Relaxed crystal structures

Y5Cu4Sb3 (P-3m1), relaxed in r2SCAN:
{"group": "P-3m1", "cell": {"a": 4.346, "c": 17.611}, "sites": [["Y", "1a", 0, 0, 0], ["Y", "2d", "2/3", "1/3", 0.2023], ["Y", "2d", "2/3", "1/3", 0.3985], ["Cu", "2c", 0, 0, 0.3049], ["Cu", "2d", "1/3", "2/3", 0.2972], ["Sb", "2d", "1/3", "2/3", 0.1025], ["Sb", "1b", 0, 0, 0.5]]}

Y5Cu4Bi3 (P-3m1), relaxed in r2SCAN:
{"group": "P-3m1", "cell": {"a": 4.378, "c": 17.912}, "sites": [["Y", "1a", 0, 0, 0], ["Y", "2d", "2/3", "1/3", 0.2062], ["Y", "2d", "2/3", "1/3", 0.3965], ["Cu", "2c", 0, 0, 0.305], ["Cu", "2d", "1/3", "2/3", 0.2986], ["Bi", "2d", "1/3", "2/3", 0.1036], ["Bi", "1b", 0, 0, 0.5]]}
